Relaxed point defects in TlNa7Cl8 (R-3m)

Each is one defect in a periodic cell, named by the atoms that it adds and removes. Nearby atoms may have rearranged, and its site needn't be the most stable one. Unless it was free, the lattice is the bulk crystal's, which may come from another functional.

One Cl vacancy (Cl55Na49Tl7, charge +1), relaxed in r2SCAN+rVV10:
111
Lattice="-1.9844 -10.3111 0 -9.9219 -3.437 0 -1.9844 -1.1457 -26.6224" pbc="T T T"
Tl -7.849 -11.503 -26.487
Tl -3.971 -4.485 -26.485
Tl -2.073 -1.19 -26.479
Cl -12.034 -13.791 -24.575
Cl -9.817 -10.401 -24.586
Cl -3.939 -6.736 -24.577
Cl -7.938 -6.874 -24.461
Cl -5.945 -10.293 -24.438
Cl -11.893 -6.885 -24.443
Cl -5.97 -3.441 -24.441
Na -9.941 -12.623 -22.866
Na -11.88 -9.166 -22.86
Na -3.974 -9.141 -22.857
Na -7.934 -9.155 -22.843
Na -9.917 -5.735 -22.843
Na -5.963 -5.731 -22.843
Na -3.97 -2.294 -22.822
Cl -11.903 -11.455 -21.349
Cl -7.952 -11.458 -21.312
Cl -9.918 -8.033 -21.308
Cl -5.94 -8.01 -21.31
Cl -7.948 -4.577 -21.313
Cl -3.964 -4.592 -21.311
Cl -1.979 -1.137 -21.31
Na -11.908 -13.753 -19.666
Na -9.917 -10.312 -19.659
Na -5.955 -10.316 -19.668
Na -7.934 -6.868 -19.657
Na -3.964 -6.866 -19.663
Na -5.956 -3.438 -19.662
Na -1.982 -3.437 -19.663
Cl -9.928 -12.602 -18.113
Cl -11.903 -9.168 -18.112
Cl -7.933 -9.166 -18.109
Cl -3.966 -9.164 -18.116
Cl -9.923 -5.729 -18.108
Cl -5.953 -5.727 -18.108
Cl -3.97 -2.293 -18.111
Na -11.91 -11.457 -16.499
Na -7.941 -11.463 -16.497
Na -9.919 -8.016 -16.501
Na -5.95 -8.02 -16.5
Na -7.937 -4.579 -16.5
Na -3.967 -4.585 -16.501
Na -1.986 -1.148 -16.502
Cl -11.909 -13.749 -14.917
Cl -9.923 -10.309 -14.916
Cl -5.953 -10.312 -14.918
Cl -7.937 -6.873 -14.915
Cl -3.97 -6.874 -14.914
Cl -5.953 -3.438 -14.915
Cl -1.983 -3.438 -14.915
Na -9.926 -12.603 -13.329
Na -7.934 -9.167 -13.321
Na -3.97 -9.167 -13.32
Na -9.92 -5.728 -13.32
Na -5.955 -5.726 -13.321
Na -1.986 -5.727 -13.319
Na -3.967 -2.292 -13.327
Cl -11.907 -11.456 -11.707
Cl -7.936 -11.46 -11.71
Cl -9.921 -8.021 -11.708
Cl -5.949 -8.021 -11.707
Cl -7.939 -4.581 -11.706
Cl -3.969 -4.579 -11.709
Cl -1.986 -1.144 -11.705
Na -11.907 -13.748 -10.135
Na -9.919 -10.31 -10.138
Na -5.955 -10.308 -10.135
Na -7.94 -6.882 -10.143
Na -3.965 -6.87 -10.137
Na -5.952 -3.435 -10.135
Na -1.986 -3.435 -10.144
Cl -9.932 -12.6 -8.507
Cl -7.933 -9.173 -8.507
Cl -3.956 -9.168 -8.5
Cl -9.934 -5.739 -8.5
Cl -5.955 -5.731 -8.534
Cl -1.981 -5.718 -8.509
Cl -3.97 -2.276 -8.5
Na -11.895 -11.444 -6.958
Na -7.951 -11.445 -6.958
Na -9.923 -8.042 -6.96
Na -5.936 -8.025 -6.988
Na -7.95 -4.596 -6.993
Na -3.98 -4.56 -6.991
Na -1.985 -1.143 -6.956
Cl -7.878 -6.922 -5.355
Cl -3.963 -6.79 -5.356
Cl -6.028 -3.466 -5.353
Cl -11.947 -13.765 -5.26
Cl -9.925 -10.311 -5.286
Cl -5.917 -10.34 -5.256
Cl -1.981 -3.392 -5.257
Na -3.979 -8.992 -3.88
Na -9.77 -5.803 -3.874
Na -4.117 -2.387 -3.868
Na -9.925 -12.598 -3.738
Na -7.934 -9.169 -3.736
Na -5.96 -5.727 -3.738
Na -1.987 -5.728 -3.736
Cl -2.029 -8.086 -2.155
Cl -9.959 -7.955 -2.153
Cl -8.001 -4.577 -2.151
Cl -7.864 -11.458 -2.148
Cl -5.927 -8.067 -2.148
Cl -3.943 -4.534 -2.148
Tl -9.925 -10.313 -0.088
Tl -7.906 -6.87 -0.001
Tl -3.988 -6.847 0.001
Tl -5.97 -3.466 0.002

One Cl vacancy (Cl55Na49Tl7, charge -1), relaxed in r2SCAN+rVV10:
111
Lattice="-1.9844 -10.3111 0 -9.9219 -3.437 0 -1.9844 -1.1457 -26.6224" pbc="T T T"
Tl -9.686 -8.306 -26.556
Tl -11.711 -11.152 -26.483
Tl -5.646 -7.811 -26.538
Cl -5.974 -10.283 -24.513
Cl -6.027 -3.479 -24.458
Cl -11.942 -13.643 -24.406
Cl -11.945 -6.918 -24.386
Cl -7.932 -6.85 -24.407
Cl -9.987 -10.206 -24.103
Cl -3.995 -6.889 -24.141
Na -9.958 -5.692 -22.957
Na -4.028 -2.28 -22.977
Na -9.944 -12.594 -22.887
Na -4.007 -9.206 -22.859
Na -7.893 -9.13 -22.874
Na -5.994 -5.694 -22.866
Na -11.974 -9.109 -22.752
Cl -2.015 -1.153 -21.255
Cl -11.926 -11.472 -21.156
Cl -7.92 -11.457 -21.237
Cl -9.926 -7.951 -21.189
Cl -5.987 -8.021 -21.192
Cl -7.964 -4.569 -21.237
Cl -4.019 -4.53 -21.185
Na -11.933 -13.757 -19.697
Na -9.918 -10.295 -19.717
Na -5.962 -10.314 -19.689
Na -3.987 -6.868 -19.696
Na -7.951 -6.85 -19.678
Na -5.988 -3.407 -19.683
Na -1.999 -3.41 -19.688
Cl -9.928 -12.598 -18.044
Cl -11.912 -9.153 -18.048
Cl -7.948 -9.165 -18.044
Cl -3.982 -9.17 -18.04
Cl -9.932 -5.711 -18.037
Cl -5.963 -5.718 -18.044
Cl -3.977 -2.283 -18.036
Na -11.91 -11.452 -16.513
Na -7.948 -11.455 -16.5
Na -9.923 -8.012 -16.501
Na -5.964 -8.019 -16.507
Na -7.944 -4.574 -16.501
Na -3.969 -4.582 -16.503
Na -1.993 -1.144 -16.499
Cl -11.912 -13.745 -14.883
Cl -9.927 -10.307 -14.885
Cl -5.956 -10.31 -14.883
Cl -7.94 -6.871 -14.887
Cl -3.972 -6.874 -14.889
Cl -5.954 -3.436 -14.885
Cl -1.985 -3.436 -14.883
Na -9.925 -12.602 -13.326
Na -7.938 -9.166 -13.32
Na -3.97 -9.165 -13.317
Na -9.92 -5.729 -13.318
Na -5.955 -5.728 -13.32
Na -1.987 -5.728 -13.319
Na -3.968 -2.292 -13.321
Cl -11.906 -11.457 -11.724
Cl -7.938 -11.459 -11.723
Cl -9.92 -8.022 -11.721
Cl -5.951 -8.025 -11.724
Cl -7.939 -4.584 -11.72
Cl -3.967 -4.583 -11.725
Cl -1.982 -1.146 -11.721
Na -11.899 -13.749 -10.123
Na -9.921 -10.312 -10.124
Na -5.95 -10.314 -10.125
Na -7.934 -6.888 -10.124
Na -3.965 -6.878 -10.124
Na -5.951 -3.434 -10.125
Na -1.986 -3.44 -10.129
Cl -9.923 -12.604 -8.56
Cl -7.927 -9.183 -8.556
Cl -3.952 -9.173 -8.565
Cl -9.927 -5.741 -8.564
Cl -5.943 -5.737 -8.582
Cl -1.979 -5.724 -8.568
Cl -3.967 -2.286 -8.563
Na -5.903 -8.035 -6.952
Na -7.942 -4.606 -6.969
Na -3.958 -4.576 -6.962
Na -1.987 -1.157 -6.963
Na -11.884 -11.45 -6.943
Na -7.933 -11.448 -6.916
Na -9.929 -8.047 -6.936
Cl -7.884 -6.925 -5.474
Cl -5.978 -3.47 -5.465
Cl -11.94 -13.773 -5.389
Cl -9.926 -10.318 -5.39
Cl -5.884 -10.331 -5.36
Cl -3.923 -6.841 -5.419
Cl -1.983 -3.411 -5.371
Na -9.799 -5.811 -3.901
Na -3.891 -9.051 -3.787
Na -4.065 -2.362 -3.841
Na -9.936 -12.639 -3.743
Na -7.89 -9.172 -3.707
Na -5.936 -5.745 -3.747
Na -1.952 -5.762 -3.641
Cl -7.94 -11.524 -2.375
Cl -7.977 -4.664 -2.372
Cl -5.83 -8.028 -2.306
Cl -9.864 -7.939 -2.329
Cl -3.99 -4.531 -2.283
Cl -1.939 -8.096 -2.175
Tl -5.931 -10.469 -0.162
Tl -1.994 -3.319 -0.097
Tl -0.21 -0.314 -0.077
Tl -6.267 -3.418 -0.012

One Na vacancy (Cl56Na48Tl7, charge -1), relaxed in r2SCAN+rVV10:
111
Lattice="-1.9844 -10.3111 0 -9.9219 -3.437 0 -1.9844 -1.1457 -26.6224" pbc="T T T"
Tl -11.903 -11.45 -26.588
Tl -9.849 -8.033 -26.586
Tl -5.982 -7.942 -26.584
Tl -7.99 -4.639 -26.584
Tl -7.933 -11.449 -26.531
Tl -3.979 -4.578 -26.541
Tl -1.988 -1.151 -26.54
Cl -5.943 -10.198 -24.585
Cl -11.814 -6.926 -24.591
Cl -6.045 -3.485 -24.592
Cl -11.893 -13.727 -24.441
Cl -9.943 -10.308 -24.445
Cl -7.937 -6.872 -24.39
Cl -3.964 -6.891 -24.445
Na -9.853 -12.598 -22.883
Na -7.916 -9.227 -22.886
Na -3.99 -9.213 -22.881
Na -11.945 -9.117 -22.886
Na -9.986 -5.716 -22.884
Na -5.92 -5.677 -22.886
Cl -11.904 -11.454 -21.297
Cl -9.929 -7.999 -21.29
Cl -5.963 -8.029 -21.287
Cl -7.925 -4.581 -21.289
Cl -8.012 -11.411 -21.236
Cl -3.97 -4.67 -21.24
Cl -1.911 -1.094 -21.239
Na -5.954 -10.36 -19.769
Na -5.909 -3.411 -19.776
Na -2.034 -3.404 -19.776
Na -11.882 -13.732 -19.707
Na -9.942 -10.284 -19.706
Na -7.939 -6.869 -19.715
Na -3.972 -6.903 -19.708
Cl -9.92 -12.6 -18.069
Cl -11.906 -9.161 -18.068
Cl -7.932 -9.155 -18.075
Cl -3.971 -9.162 -18.067
Cl -9.918 -5.731 -18.078
Cl -5.961 -5.725 -18.08
Cl -3.972 -2.29 -18.076
Na -11.906 -11.455 -16.523
Na -7.933 -11.448 -16.536
Na -9.918 -8.014 -16.536
Na -5.957 -8.012 -16.532
Na -7.933 -4.584 -16.536
Na -3.975 -4.581 -16.544
Na -1.985 -1.153 -16.546
Cl -11.909 -13.751 -14.897
Cl -9.92 -10.308 -14.895
Cl -5.951 -10.31 -14.899
Cl -7.938 -6.872 -14.891
Cl -3.97 -6.87 -14.896
Cl -5.952 -3.433 -14.899
Cl -1.985 -3.436 -14.896
Na -9.923 -12.603 -13.333
Na -7.934 -9.165 -13.327
Na -3.974 -9.168 -13.328
Na -9.919 -5.726 -13.324
Na -5.951 -5.722 -13.328
Na -1.985 -5.724 -13.325
Na -3.968 -2.291 -13.334
Cl -11.908 -11.455 -11.717
Cl -7.937 -11.457 -11.715
Cl -9.919 -8.018 -11.712
Cl -5.953 -8.019 -11.712
Cl -7.936 -4.579 -11.711
Cl -3.968 -4.581 -11.711
Cl -1.986 -1.146 -11.713
Na -11.907 -13.744 -10.122
Na -9.925 -10.31 -10.122
Na -5.953 -10.312 -10.119
Na -7.933 -6.872 -10.116
Na -3.973 -6.879 -10.119
Na -5.952 -3.432 -10.118
Na -1.979 -3.436 -10.121
Cl -9.923 -12.599 -8.534
Cl -7.938 -9.168 -8.535
Cl -3.968 -9.167 -8.535
Cl -9.922 -5.727 -8.536
Cl -5.953 -5.726 -8.536
Cl -1.987 -5.726 -8.537
Cl -3.966 -2.292 -8.535
Na -11.906 -11.451 -6.916
Na -7.934 -11.453 -6.914
Na -9.926 -8.027 -6.916
Na -5.953 -8.02 -6.919
Na -7.939 -4.584 -6.915
Na -3.977 -4.584 -6.912
Na -1.983 -1.147 -6.918
Cl -11.912 -13.746 -5.353
Cl -5.949 -10.31 -5.351
Cl -7.943 -6.882 -5.358
Cl -3.96 -6.876 -5.357
Cl -5.96 -3.425 -5.356
Cl -1.986 -3.433 -5.354
Cl -9.923 -10.311 -5.337
Na -9.932 -12.61 -3.7
Na -7.928 -9.164 -3.697
Na -3.945 -9.173 -3.705
Na -9.946 -5.744 -3.715
Na -5.95 -5.725 -3.724
Na -1.992 -5.715 -3.697
Na -3.972 -2.263 -3.702
Cl -7.955 -11.464 -2.181
Cl -9.908 -8.026 -2.182
Cl -5.912 -8.03 -2.243
Cl -1.989 -8 -2.18
Cl -7.977 -4.613 -2.244
Cl -3.982 -4.537 -2.236
Cl -1.985 -1.142 -2.175

One Tl vacancy (Cl56Na49Tl6, charge -1), relaxed in r2SCAN+rVV10:
111
Lattice="-1.9844 -10.3111 0 -9.9219 -3.437 0 -1.9844 -1.1457 -26.6224" pbc="T T T"
Tl -11.956 -11.558 -26.614
Tl -7.821 -11.448 -26.617
Tl -9.98 -7.929 -26.616
Cl -9.918 -10.308 -24.46
Cl -11.887 -13.735 -24.436
Cl -5.961 -10.301 -24.442
Cl -11.898 -6.887 -24.435
Cl -7.928 -6.873 -24.438
Cl -3.969 -6.863 -24.437
Cl -5.955 -3.447 -24.44
Na -3.967 -9.192 -22.968
Na -9.938 -5.709 -22.965
Na -3.946 -2.277 -22.976
Na -9.918 -12.593 -22.935
Na -11.901 -9.163 -22.934
Na -7.931 -9.172 -22.934
Na -5.955 -5.733 -22.927
Cl -11.906 -11.45 -21.275
Cl -7.936 -11.46 -21.276
Cl -9.917 -8.016 -21.277
Cl -5.946 -8.017 -21.272
Cl -7.933 -4.583 -21.277
Cl -3.971 -4.58 -21.277
Cl -1.982 -1.144 -21.275
Na -11.905 -13.746 -19.735
Na -9.918 -10.305 -19.726
Na -5.951 -10.317 -19.734
Na -7.936 -6.87 -19.73
Na -3.963 -6.872 -19.722
Na -5.951 -3.437 -19.729
Na -1.987 -3.431 -19.733
Cl -9.921 -12.601 -18.085
Cl -11.904 -9.16 -18.082
Cl -7.934 -9.163 -18.084
Cl -3.968 -9.166 -18.085
Cl -9.921 -5.726 -18.085
Cl -5.95 -5.726 -18.083
Cl -3.968 -2.291 -18.082
Na -11.906 -11.456 -16.521
Na -7.936 -11.45 -16.52
Na -9.916 -8.016 -16.517
Na -5.953 -8.016 -16.524
Na -7.932 -4.581 -16.523
Na -3.969 -4.581 -16.514
Na -1.98 -1.146 -16.519
Cl -11.905 -13.748 -14.905
Cl -9.922 -10.31 -14.904
Cl -5.95 -10.31 -14.905
Cl -7.937 -6.872 -14.904
Cl -3.97 -6.875 -14.904
Cl -5.952 -3.433 -14.904
Cl -1.983 -3.437 -14.902
Na -9.925 -12.602 -13.319
Na -7.934 -9.167 -13.312
Na -3.969 -9.165 -13.312
Na -9.921 -5.729 -13.314
Na -5.955 -5.726 -13.315
Na -1.984 -5.728 -13.313
Na -3.964 -2.291 -13.31
Cl -11.906 -11.456 -11.724
Cl -7.937 -11.46 -11.723
Cl -9.919 -8.019 -11.721
Cl -5.952 -8.021 -11.723
Cl -7.939 -4.582 -11.722
Cl -3.968 -4.583 -11.722
Cl -1.984 -1.145 -11.721
Na -11.907 -13.747 -10.111
Na -9.921 -10.313 -10.113
Na -5.956 -10.313 -10.106
Na -7.933 -6.877 -10.103
Na -3.973 -6.878 -10.113
Na -5.951 -3.44 -10.108
Na -1.982 -3.436 -10.107
Cl -9.92 -12.602 -8.545
Cl -7.938 -9.168 -8.544
Cl -3.966 -9.168 -8.543
Cl -9.92 -5.727 -8.541
Cl -5.954 -5.729 -8.543
Cl -1.985 -5.732 -8.545
Cl -3.965 -2.292 -8.541
Na -11.901 -11.459 -6.897
Na -7.935 -11.456 -6.901
Na -9.922 -8.023 -6.903
Na -5.95 -8.022 -6.903
Na -7.935 -4.578 -6.894
Na -3.973 -4.587 -6.903
Na -1.985 -1.146 -6.891
Cl -11.905 -13.748 -5.356
Cl -9.915 -10.312 -5.351
Cl -5.955 -10.307 -5.352
Cl -7.94 -6.878 -5.354
Cl -3.971 -6.876 -5.352
Cl -5.95 -3.432 -5.352
Cl -1.982 -3.443 -5.353
Na -9.937 -12.617 -3.661
Na -7.933 -9.163 -3.695
Na -3.946 -9.183 -3.663
Na -9.922 -5.701 -3.66
Na -5.958 -5.722 -3.69
Na -1.988 -5.73 -3.689
Na -3.966 -2.297 -3.694
Cl -7.932 -11.448 -2.192
Cl -9.915 -8.029 -2.192
Cl -5.958 -8.02 -2.191
Cl -1.983 -8.006 -2.194
Cl -7.927 -4.589 -2.188
Cl -3.97 -4.581 -2.167
Cl -1.999 -1.157 -2.191
Tl -3.904 -6.963 -0.011
Tl -6.067 -3.442 -0.012
Tl -1.928 -3.335 -0.012

One interstitial Cl atom (Cl57Na49Tl7, charge +1), relaxed in r2SCAN+rVV10:
113
Lattice="-1.9844 -10.3111 0 -9.9219 -3.437 0 -1.9844 -1.1457 -26.6224" pbc="T T T"
Tl -7.943 -4.574 -26.571
Tl -3.963 -4.65 -26.487
Tl -8.04 -11.174 -26.149
Tl -3.884 -11.158 -26.114
Cl -7.941 -6.861 -24.475
Cl -3.944 -6.872 -24.495
Cl -5.948 -3.363 -24.464
Cl -11.922 -6.779 -24.443
Cl -11.792 -13.663 -24.263
Cl -10.018 -10.207 -24.285
Cl -5.967 -10.236 -24.238
Na -11.962 -9.101 -22.763
Na -9.88 -5.71 -22.772
Na -5.964 -5.715 -22.842
Na -9.884 -12.532 -22.705
Na -7.972 -9.074 -22.723
Na -3.935 -9.093 -22.717
Na -3.97 -2.263 -22.746
Cl -7.907 -4.562 -21.254
Cl -4 -4.555 -21.268
Cl -1.97 -1.124 -21.253
Cl -11.902 -11.399 -21.217
Cl -7.924 -11.41 -21.23
Cl -9.948 -7.97 -21.234
Cl -5.951 -7.965 -21.245
Na -11.896 -13.735 -19.622
Na -9.923 -10.273 -19.605
Na -5.94 -10.283 -19.611
Na -7.936 -6.846 -19.608
Na -3.974 -6.843 -19.603
Na -5.957 -3.424 -19.607
Na -1.993 -3.413 -19.607
Cl -9.919 -12.585 -18.073
Cl -3.965 -9.151 -18.071
Cl -11.913 -9.141 -18.065
Cl -7.932 -9.144 -18.073
Cl -9.92 -5.713 -18.071
Cl -5.953 -5.712 -18.061
Cl -3.973 -2.279 -18.077
Na -11.902 -11.448 -16.475
Na -7.935 -11.444 -16.48
Na -9.922 -8.012 -16.479
Na -5.951 -8.012 -16.468
Na -7.932 -4.575 -16.469
Na -3.974 -4.572 -16.463
Na -1.985 -1.143 -16.486
Cl -11.906 -13.748 -14.913
Cl -9.921 -10.309 -14.915
Cl -5.953 -10.313 -14.917
Cl -7.935 -6.874 -14.908
Cl -3.968 -6.872 -14.909
Cl -5.952 -3.43 -14.907
Cl -1.983 -3.433 -14.91
Na -9.922 -12.61 -13.335
Na -11.905 -9.166 -13.334
Na -7.942 -9.176 -13.338
Na -3.974 -9.178 -13.336
Na -9.915 -5.732 -13.333
Na -5.948 -5.727 -13.331
Na -3.965 -2.291 -13.336
Cl -11.905 -11.469 -11.751
Cl -7.932 -11.47 -11.748
Cl -9.923 -8.031 -11.742
Cl -5.954 -8.035 -11.747
Cl -7.936 -4.595 -11.739
Cl -3.969 -4.591 -11.744
Cl -1.982 -1.162 -11.736
Na -11.898 -13.762 -10.185
Na -9.917 -10.333 -10.194
Na -5.946 -10.331 -10.183
Na -7.939 -6.903 -10.187
Na -3.963 -6.894 -10.195
Na -1.998 -3.459 -10.183
Na -5.953 -3.45 -10.188
Cl -9.926 -12.624 -8.572
Cl -7.923 -9.21 -8.584
Cl -3.947 -9.194 -8.577
Cl -9.936 -5.77 -8.567
Cl -5.957 -5.766 -8.595
Cl -1.986 -5.765 -8.579
Cl -3.982 -2.324 -8.55
Na -9.911 -8.095 -7.067
Na -5.909 -8.079 -7.068
Na -7.96 -4.628 -7.078
Na -3.994 -4.644 -7.068
Na -11.896 -11.48 -7.017
Na -7.962 -11.481 -7.027
Na -1.989 -1.168 -7.035
Cl -7.836 -6.984 -5.472
Cl -11.929 -13.802 -5.383
Cl -5.934 -10.379 -5.385
Cl -9.909 -10.336 -5.363
Cl -3.963 -6.873 -5.394
Cl -6.086 -3.537 -5.435
Cl -1.997 -3.498 -5.393
Na -9.776 -5.967 -4.101
Na -4.127 -2.527 -4.071
Na -3.977 -9.094 -3.851
Na -9.973 -12.606 -3.828
Na -7.894 -9.211 -3.803
Na -5.971 -5.778 -3.816
Na -1.988 -5.765 -3.782
Cl -7.815 -11.509 -2.212
Cl -9.895 -8.081 -2.206
Cl -5.973 -7.992 -2.205
Cl -1.968 -7.998 -2.189
Cl -8.054 -4.558 -2.188
Cl -4.03 -4.629 -2.179
Cl -2.99 -1.141 -2.111
Cl -0.889 -1.149 -2.098
Tl -9.857 -10.317 -0.08
Tl -3.99 -6.892 -0.14
Tl -7.984 -6.825 -0.038

One interstitial Cl atom (Cl57Na49Tl7, charge -1), relaxed in r2SCAN+rVV10:
113
Lattice="-1.9844 -10.3111 0 -9.9219 -3.437 0 -1.9844 -1.1457 -26.6224" pbc="T T T"
Tl -7.928 -4.559 -26.559
Tl -11.893 -11.443 -26.492
Tl -9.954 -8.037 -26.518
Tl -5.935 -8.037 -26.541
Cl -3.814 -2.207 -26.029
Cl -7.923 -6.853 -24.443
Cl -9.941 -10.345 -24.304
Cl -5.962 -9.947 -24.261
Cl -3.904 -6.907 -24.304
Cl -6.146 -3.6 -24.337
Cl -11.849 -13.689 -24.239
Cl -11.586 -7.051 -24.247
Na -3.918 -2.263 -23.214
Na -9.882 -12.603 -22.765
Na -11.875 -9.209 -22.754
Na -7.995 -9.114 -22.807
Na -3.935 -9.132 -22.753
Na -5.938 -5.787 -22.821
Na -9.842 -5.704 -22.79
Cl -7.9 -11.459 -21.238
Cl -3.96 -4.571 -21.244
Cl -1.984 -1.154 -21.236
Cl -11.883 -11.456 -21.136
Cl -9.88 -8.02 -21.133
Cl -5.958 -7.986 -21.142
Cl -7.922 -4.605 -21.149
Na -11.914 -13.767 -19.659
Na -5.944 -10.32 -19.694
Na -3.966 -6.845 -19.654
Na -5.92 -3.432 -19.697
Na -1.997 -3.428 -19.702
Na -9.875 -10.324 -19.649
Na -7.925 -6.87 -19.601
Cl -9.91 -12.608 -18.042
Cl -11.899 -9.158 -18.041
Cl -7.92 -9.177 -18.02
Cl -3.966 -9.168 -18.042
Cl -9.932 -5.727 -18.03
Cl -5.939 -5.712 -18.021
Cl -3.963 -2.291 -18.048
Na -11.905 -11.455 -16.498
Na -7.933 -11.468 -16.491
Na -9.921 -8.02 -16.491
Na -5.938 -8.019 -16.488
Na -7.938 -4.578 -16.491
Na -3.96 -4.577 -16.492
Na -1.991 -1.145 -16.494
Cl -11.909 -13.747 -14.891
Cl -9.922 -10.312 -14.891
Cl -5.95 -10.314 -14.886
Cl -7.936 -6.873 -14.892
Cl -3.964 -6.873 -14.887
Cl -5.948 -3.436 -14.883
Cl -1.984 -3.436 -14.884
Na -9.925 -12.603 -13.325
Na -7.935 -9.167 -13.32
Na -3.969 -9.166 -13.312
Na -9.921 -5.726 -13.317
Na -5.953 -5.727 -13.319
Na -1.986 -5.729 -13.315
Na -3.963 -2.291 -13.3
Cl -11.907 -11.458 -11.739
Cl -7.938 -11.457 -11.74
Cl -9.925 -8.019 -11.743
Cl -5.954 -8.021 -11.737
Cl -7.94 -4.581 -11.737
Cl -3.97 -4.586 -11.734
Cl -1.981 -1.144 -11.731
Na -11.907 -13.746 -10.129
Na -9.922 -10.312 -10.146
Na -5.954 -10.313 -10.13
Na -7.948 -6.877 -10.146
Na -3.971 -6.881 -10.132
Na -5.954 -3.435 -10.136
Na -1.989 -3.439 -10.135
Cl -9.927 -12.6 -8.593
Cl -7.95 -9.163 -8.599
Cl -3.974 -9.168 -8.582
Cl -9.93 -5.733 -8.588
Cl -5.963 -5.732 -8.594
Cl -1.988 -5.736 -8.597
Cl -3.976 -2.294 -8.586
Na -7.968 -11.454 -6.977
Na -11.915 -11.448 -6.965
Na -9.928 -8.037 -6.967
Na -5.969 -8.018 -6.973
Na -7.951 -4.593 -6.974
Na -3.984 -4.59 -6.976
Na -1.996 -1.151 -6.947
Cl -11.904 -13.746 -5.46
Cl -6.003 -10.297 -5.47
Cl -2.003 -3.474 -5.465
Cl -5.991 -3.445 -5.452
Cl -9.942 -10.313 -5.42
Cl -7.954 -6.885 -5.43
Cl -3.985 -6.865 -5.439
Na -9.995 -12.637 -3.793
Na -7.928 -9.183 -3.775
Na -3.978 -9.156 -3.814
Na -9.957 -5.767 -3.798
Na -5.979 -5.731 -3.798
Na -2.013 -5.677 -3.776
Na -4.052 -2.303 -3.847
Cl -2.072 -1.168 -2.557
Cl -8.047 -11.519 -2.291
Cl -9.881 -8.057 -2.254
Cl -5.918 -7.984 -2.278
Cl -2.036 -7.938 -2.306
Cl -7.972 -4.666 -2.285
Cl -4.071 -4.557 -2.29
Tl -6.212 -10.195 -0.2
Tl -11.473 -13.451 -0.148
Tl -2.033 -3.733 -0.129

One interstitial Na atom (Cl56Na50Tl7, charge +1), relaxed in r2SCAN+rVV10:
113
Lattice="-1.9844 -10.3111 0 -9.9219 -3.437 0 -1.9844 -1.1457 -26.6224" pbc="T T T"
Cl -9.917 -10.308 -24.497
Cl -7.898 -6.896 -24.454
Cl -3.966 -6.825 -24.451
Cl -5.991 -3.456 -24.453
Cl -11.739 -13.635 -24.388
Cl -6.119 -10.222 -24.387
Cl -11.895 -7.065 -24.384
Na -1.974 -1.143 -24.195
Na -9.875 -12.546 -22.789
Na -11.882 -9.227 -22.784
Na -7.997 -9.152 -22.78
Na -5.956 -5.725 -22.835
Na -3.981 -8.895 -22.719
Na -9.679 -5.858 -22.712
Na -4.191 -2.438 -22.716
Cl -1.981 -1.146 -21.474
Cl -11.879 -11.446 -21.204
Cl -7.957 -11.44 -21.203
Cl -9.923 -8.05 -21.197
Cl -5.996 -7.989 -21.217
Cl -7.89 -4.557 -21.218
Cl -3.973 -4.636 -21.218
Na -11.886 -13.742 -19.625
Na -9.923 -10.317 -19.552
Na -5.968 -10.297 -19.618
Na -7.928 -6.865 -19.554
Na -3.979 -6.875 -19.563
Na -1.993 -3.458 -19.619
Na -5.952 -3.444 -19.562
Cl -3.966 -9.192 -18.092
Cl -9.945 -5.714 -18.093
Cl -3.949 -2.278 -18.091
Cl -9.925 -12.609 -18.043
Cl -11.911 -9.162 -18.044
Cl -7.933 -9.165 -18.042
Cl -5.953 -5.727 -18.029
Na -11.913 -11.461 -16.441
Na -7.935 -11.462 -16.439
Na -9.923 -8.007 -16.441
Na -5.949 -8.033 -16.44
Na -7.945 -4.579 -16.439
Na -3.964 -4.576 -16.439
Na -1.984 -1.146 -16.442
Cl -11.913 -13.75 -14.889
Cl -9.924 -10.311 -14.89
Cl -5.95 -10.316 -14.891
Cl -7.938 -6.871 -14.889
Cl -3.971 -6.879 -14.89
Cl -5.949 -3.433 -14.886
Cl -1.984 -3.431 -14.887
Na -9.924 -12.602 -13.287
Na -7.942 -9.171 -13.29
Na -3.974 -9.166 -13.287
Na -9.916 -5.725 -13.285
Na -5.952 -5.723 -13.285
Na -1.985 -5.733 -13.293
Na -3.966 -2.287 -13.287
Cl -11.908 -11.458 -11.708
Cl -7.937 -11.457 -11.711
Cl -9.925 -8.02 -11.711
Cl -5.955 -8.02 -11.711
Cl -7.937 -4.579 -11.706
Cl -3.966 -4.582 -11.709
Cl -1.984 -1.144 -11.706
Na -11.905 -13.745 -10.129
Na -9.922 -10.311 -10.133
Na -5.954 -10.309 -10.133
Na -7.943 -6.876 -10.141
Na -3.971 -6.878 -10.132
Na -5.951 -3.432 -10.134
Na -1.982 -3.436 -10.133
Cl -9.921 -12.599 -8.529
Cl -7.937 -9.163 -8.539
Cl -3.969 -9.165 -8.526
Cl -9.923 -5.727 -8.53
Cl -5.956 -5.731 -8.539
Cl -1.982 -5.728 -8.538
Cl -3.971 -2.286 -8.537
Na -11.902 -11.45 -6.987
Na -7.944 -11.448 -6.988
Na -9.917 -8.017 -6.994
Na -5.954 -8.023 -6.981
Na -7.935 -4.585 -6.987
Na -3.969 -4.578 -7.007
Na -1.996 -1.146 -6.988
Cl -11.909 -13.746 -5.367
Cl -7.92 -6.89 -5.352
Cl -3.957 -6.858 -5.368
Cl -5.946 -3.45 -5.365
Cl -2.005 -3.434 -5.369
Cl -9.918 -10.281 -5.349
Cl -5.979 -10.319 -5.348
Na -9.886 -12.573 -3.89
Na -4.016 -9.141 -3.892
Na -9.926 -5.774 -3.893
Na -7.935 -9.163 -3.762
Na -5.918 -5.752 -3.82
Na -1.985 -5.683 -3.82
Na -4.005 -2.312 -3.816
Cl -1.988 -8.039 -2.305
Cl -7.954 -4.573 -2.31
Cl -1.972 -1.136 -2.306
Cl -7.954 -11.472 -2.152
Cl -9.932 -7.997 -2.156
Cl -5.934 -8.021 -2.151
Cl -3.973 -4.583 -2.164
Tl -11.907 -13.748 -0.617
Tl -9.941 -10.286 -0.014
Tl -5.962 -10.336 -0.014
Tl -7.911 -6.87 -0.013
Tl -3.939 -6.869 -0.02
Tl -5.965 -3.457 -0.021
Tl -2.001 -3.416 -0.021
